Relaxed structures: P63/mmc NbSe2(0001) on I41md NbP(101)

4 cells of NbSe2(0001) on 2 of NbP(101), with [11-20] along [010]; the film is strained by −1.1% and −3.8% in the plane and +1.8% along its normal. The learned potential PET-MAD placed the film on the substrate, for up to three pairs of terminations. DFT then relaxed up to 6 Å on each side of the interface, with the rest of the substrate held and the rest of the film rigid, and the same atoms of each slab alone.

The interface (24 Nb, 16 P and 16 Se atoms), relaxed in r2SCAN+rVV10:
56
Lattice="3.3343 0 0 0 11.8763 0 0 0 38.4" pbc="T T F"
P 1.655 1.768 7.386
P 3.323 7.706 7.386
Nb 0.003 5.631 8.591
Nb 1.67 11.57 8.591
Nb 0 2.3 9.235
Nb 1.667 8.238 9.235
P 1.669 4.17 9.739
P 0.002 10.108 9.739
P 1.666 0.981 10.623
P 3.333 6.919 10.623
Nb 0.001 4.6 11.653
Nb 1.668 10.538 11.653
Nb 0.002 1.411 12.465
Nb 1.669 7.349 12.465
P 1.667 3.233 12.989
P 0 9.171 12.989
P 1.667 0.03 13.789
P 0 5.968 13.789
Nb 0.001 3.68 14.816
Nb 1.668 9.623 14.914
Nb 1.668 6.447 15.641
Nb 0 0.432 15.683
P 1.668 2.275 16.05
P 0 8.26 16.248
P 0 5.069 16.947
P 1.668 10.974 17.149
Nb 0 2.75 17.84
Nb 1.667 8.666 18.124
Nb 1.667 5.338 18.757
P 1.668 1.472 19.012
Nb 0 11.52 19.076
P 0 7.141 19.225
Se 1.667 10.196 20.832
Se 0 1.484 21.287
Se 1.667 4.493 21.289
Se 0 7.33 21.552
Nb 0 11.331 22.803
Nb 1.667 2.475 22.981
Nb 1.667 8.482 23.03
Nb 0 5.337 23.104
Se 0 1.373 24.596
Se 1.667 10.478 24.565
Se 0 7.434 24.726
Se 1.667 4.351 24.768
Se 1.667 0.451 27.724
Se 0 3.42 27.724
Se 1.667 6.389 27.724
Se 0 9.358 27.724
Nb 1.667 2.419 29.404
Nb 0 5.388 29.404
Nb 1.667 8.357 29.404
Nb 0 11.326 29.404
Se 1.667 0.454 31.105
Se 0 3.423 31.105
Se 1.667 6.392 31.105
Se 0 9.361 31.105

The strained slab of P63/mmc NbSe2(0001) alone (8 Nb and 16 Se atoms), relaxed in r2SCAN+rVV10:
24
Lattice="3.3343 0 0 0 11.8763 0 0 0 23.04" pbc="T T F"
Se 0.001 1.94 6.67
Se 1.668 4.908 6.665
Se 0 7.877 6.665
Se 1.668 10.846 6.665
Nb 1.67 2.943 8.37
Nb 0.003 5.91 8.366
Nb 1.67 8.881 8.366
Nb 0.003 11.846 8.369
Se 0.002 1.942 10.047
Se 1.67 4.914 10.047
Se 0.003 7.881 10.045
Se 1.669 10.848 10.048
Se 1.657 0.917 12.994
Se 3.324 3.886 12.994
Se 1.657 6.855 12.994
Se 3.324 9.824 12.994
Nb 1.656 2.885 14.674
Nb 3.324 5.854 14.674
Nb 1.656 8.823 14.674
Nb 3.324 11.792 14.674
Se 1.656 0.919 16.375
Se 3.323 3.888 16.375
Se 1.656 6.857 16.375
Se 3.323 9.826 16.375

The interface (24 Nb, 16 P and 16 Se atoms), relaxed in r2SCAN+rVV10:
56
Lattice="3.3343 0 0 0 11.8763 0 0 0 38.4" pbc="T T F"
Nb 3.334 5.784 7.536
Nb 1.667 11.722 7.536
Nb 0.003 2.273 8.225
Nb 1.67 8.211 8.225
P 1.668 4.182 8.491
P 0.001 10.12 8.491
P 1.668 1.038 9.583
P 0.001 6.976 9.583
Nb 0.001 4.625 10.485
Nb 1.668 10.563 10.485
Nb 0.002 1.448 11.383
Nb 1.669 7.386 11.383
P 1.667 3.295 11.86
P 3.334 9.233 11.86
P 1.667 0.03 12.671
P 0 5.968 12.671
Nb 0 3.67 13.735
Nb 1.667 9.608 13.735
Nb 3.334 0.456 14.534
Nb 1.668 6.397 14.561
P 1.666 2.289 15.039
P 0 8.235 15.047
P 0.001 5.035 15.928
P 1.665 10.955 15.851
Nb 3.333 2.706 16.94
Nb 1.666 8.651 16.975
Nb 3.333 11.409 17.704
Nb 1.67 5.475 17.867
P 1.664 1.362 18.171
P 0.003 7.335 18.235
P 0.004 4.001 19.005
P 1.66 10.043 18.955
Se 1.715 0.464 21.2
Se 1.708 6.438 21.176
Se 0.039 3.503 21.293
Se 0.054 9.399 21.284
Nb 1.71 2.358 22.912
Nb 0.041 5.536 22.901
Nb 1.714 8.33 22.941
Nb 0.049 11.428 22.916
Se 0.042 3.478 24.537
Se 1.714 0.49 24.65
Se 0.047 9.412 24.593
Se 1.71 6.425 24.653
Se 0.043 1.523 27.639
Se 1.71 4.492 27.639
Se 0.043 7.461 27.639
Se 1.71 10.43 27.639
Nb 1.71 2.524 29.319
Nb 0.043 5.493 29.319
Nb 1.71 8.462 29.319
Nb 0.043 11.431 29.319
Se 0.043 1.52 31.02
Se 1.71 4.489 31.02
Se 0.043 7.458 31.02
Se 1.71 10.427 31.02
